Relaxed structures: P63/mmc TaS2(0001) on P-3m1 MgI2(0001)

12 cells of TaS2(0001) on 7 of MgI2(0001), with [01-10] along [5-4-10]; the film is strained by −4.5% and −4.5% in the plane and +3.2% along its normal. The learned potential PET-MAD placed the film on the substrate, for up to three pairs of terminations. DFT then relaxed up to 6 Å on each side of the interface, with the rest of the substrate held and the rest of the film rigid, and the same atoms of each slab alone.

The interface (42 I, 21 Mg, 48 S and 24 Ta atoms), relaxed in r2SCAN+rVV10:
135
Lattice="-2.0777 10.7959 0 -8.3107 -7.1972 0 0 0 43.2" pbc="T T F"
I -8.313 -2.403 6.644
I -4.158 -2.403 6.644
I -6.236 1.196 6.644
I -2.08 1.196 6.644
I -8.313 4.794 6.644
I -4.158 4.794 6.644
I -2.081 8.393 6.644
Mg -6.238 -3.604 8.298
Mg -8.316 -0.006 8.298
Mg -4.16 -0.006 8.298
Mg -0.005 -0.006 8.298
Mg -6.238 3.593 8.298
Mg -2.083 3.593 8.298
Mg -4.16 7.192 8.298
I -8.316 -4.802 9.959
I -6.238 -1.204 9.959
I -2.083 -1.204 9.959
I -8.316 2.395 9.959
I -4.16 2.395 9.959
I -6.238 5.993 9.959
I -2.083 5.993 9.959
I -8.311 -2.399 13.479
I -4.155 -2.399 13.479
I -6.233 1.2 13.479
I -2.078 1.199 13.479
I -8.311 4.798 13.479
I -4.155 4.798 13.479
I -2.078 8.397 13.479
Mg -6.233 -3.599 15.145
Mg -8.311 0 15.145
Mg -4.155 0 15.145
Mg 0 0 15.145
Mg -6.233 3.599 15.145
Mg -2.078 3.599 15.145
Mg -4.155 7.197 15.145
I -8.311 -4.798 16.81
I -6.233 -1.199 16.81
I -2.078 -1.2 16.81
I -8.311 2.399 16.81
I -4.155 2.399 16.81
I -6.233 5.998 16.81
I -2.078 5.998 16.81
I -8.291 -2.382 20.327
I -4.14 -2.382 20.326
I -6.214 1.211 20.329
I -2.06 1.217 20.334
I -8.289 4.809 20.332
I -4.136 4.813 20.325
I -2.062 8.41 20.33
Mg -6.204 -3.579 21.993
Mg -8.291 0.005 21.994
Mg -4.142 0.02 21.999
Mg -10.37 3.61 21.995
Mg -6.211 3.613 21.995
Mg -2.063 3.621 21.995
Mg -4.138 7.212 21.993
I -8.281 -4.77 23.645
I -6.209 -1.183 23.672
I -2.075 -1.18 23.658
I -8.291 2.393 23.653
I -4.142 2.424 23.667
I -6.202 6.009 23.663
I -2.064 6.014 23.663
S -7.457 -2.246 27.147
S -4.327 -1.64 27.14
S -9.525 0.173 27.149
S -6.411 0.768 27.139
S -5.377 3.763 27.142
S -2.253 4.35 27.145
S -4.33 6.762 27.136
S -8.49 -5.248 27.197
S -5.387 -4.64 27.163
S -1.203 -1.032 27.183
S -3.28 1.353 27.159
S -8.496 3.174 27.187
Ta -7.8 -0.436 28.744
Ta -4.691 0.162 28.745
Ta -3.654 3.16 28.747
Ta -5.725 5.568 28.745
Ta -2.607 6.159 28.74
Ta -6.763 -5.827 28.794
Ta -8.844 -3.431 28.767
Ta -5.726 -2.826 28.75
Ta -2.61 -2.237 28.753
Ta -1.575 0.759 28.79
Ta -9.875 1.959 28.781
Ta -6.761 2.563 28.757
S -4.335 -1.634 30.348
S -6.415 0.76 30.347
S -5.376 3.768 30.347
S -2.269 4.362 30.349
S -4.332 6.758 30.343
S -8.498 -5.228 30.383
S -5.363 -4.622 30.361
S -7.451 -2.232 30.352
S -1.223 -1.048 30.374
S -9.527 0.147 30.353
S -3.315 1.366 30.359
S -8.484 3.158 30.376
S -8.161 -7.028 33.301
S -7.122 -4.029 33.301
S -4.006 -3.43 33.301
S -9.2 -1.63 33.301
S -6.083 -1.031 33.301
S -2.967 -0.431 33.301
S -8.161 1.368 33.301
S -5.045 1.968 33.301
S -1.928 2.568 33.301
S -7.122 4.367 33.301
S -4.006 4.967 33.301
S -2.967 7.966 33.301
Ta -6.777 -5.83 34.898
Ta -8.855 -3.43 34.898
Ta -5.738 -2.831 34.898
Ta -2.622 -2.231 34.898
Ta -7.816 -0.432 34.898
Ta -4.699 0.168 34.898
Ta -1.583 0.768 34.898
Ta -9.894 1.968 34.898
Ta -6.777 2.567 34.898
Ta -3.661 3.167 34.898
Ta -5.738 5.566 34.898
Ta -2.622 6.166 34.898
S -8.162 -7.03 36.505
S -7.123 -4.031 36.505
S -4.007 -3.431 36.505
S -9.201 -1.632 36.505
S -6.085 -1.032 36.505
S -2.968 -0.432 36.505
S -8.162 1.367 36.505
S -5.046 1.967 36.505
S -1.929 2.567 36.505
S -7.124 4.366 36.505
S -4.007 4.966 36.505
S -2.968 7.965 36.505

The strained slab of P63/mmc TaS2(0001) alone (48 S and 24 Ta atoms), relaxed in r2SCAN+rVV10:
72
Lattice="-2.0777 10.7959 0 -8.3107 -7.1972 0 0 0 23.04" pbc="T T F"
S -8.479 -5.231 6.841
S -5.362 -4.632 6.841
S -7.439 -2.232 6.841
S -4.323 -1.633 6.841
S -1.207 -1.033 6.841
S -9.518 0.167 6.841
S -6.401 0.767 6.841
S -3.284 1.367 6.841
S -8.479 3.166 6.841
S -5.362 3.765 6.841
S -2.245 4.365 6.841
S -4.323 6.765 6.841
Ta -6.756 -5.827 8.446
Ta -8.832 -3.429 8.445
Ta -5.716 -2.829 8.445
Ta -2.6 -2.228 8.445
Ta -7.794 -0.429 8.445
Ta -4.677 0.17 8.445
Ta -1.561 0.769 8.445
Ta -9.871 1.97 8.445
Ta -6.755 2.569 8.446
Ta -3.639 3.17 8.446
Ta -5.716 5.568 8.445
Ta -2.6 6.167 8.445
S -8.483 -5.229 10.042
S -5.366 -4.63 10.042
S -7.444 -2.23 10.042
S -4.328 -1.631 10.042
S -1.211 -1.031 10.042
S -9.522 0.168 10.042
S -6.405 0.768 10.042
S -3.288 1.368 10.042
S -8.483 3.167 10.042
S -5.367 3.767 10.042
S -2.25 4.367 10.042
S -4.328 6.766 10.042
S -8.155 -7.014 13.023
S -7.117 -4.016 13.023
S -4 -3.416 13.023
S -9.194 -1.616 13.023
S -6.078 -1.017 13.023
S -2.961 -0.417 13.023
S -8.155 1.382 13.023
S -5.039 1.982 13.023
S -1.923 2.582 13.023
S -7.117 4.381 13.023
S -4 4.981 13.023
S -2.961 7.98 13.023
Ta -6.772 -5.816 14.619
Ta -8.849 -3.416 14.619
Ta -5.733 -2.817 14.619
Ta -2.616 -2.217 14.619
Ta -7.81 -0.418 14.619
Ta -4.694 0.182 14.619
Ta -1.577 0.782 14.619
Ta -9.888 1.982 14.619
Ta -6.772 2.581 14.619
Ta -3.655 3.181 14.619
Ta -5.733 5.58 14.619
Ta -2.616 6.18 14.619
S -8.157 -7.016 16.226
S -7.118 -4.017 16.226
S -4.001 -3.417 16.226
S -9.195 -1.618 16.226
S -6.079 -1.018 16.226
S -2.963 -0.418 16.226
S -8.157 1.381 16.226
S -5.04 1.981 16.226
S -1.924 2.581 16.226
S -7.118 4.38 16.226
S -4.001 4.98 16.226
S -2.963 7.979 16.226
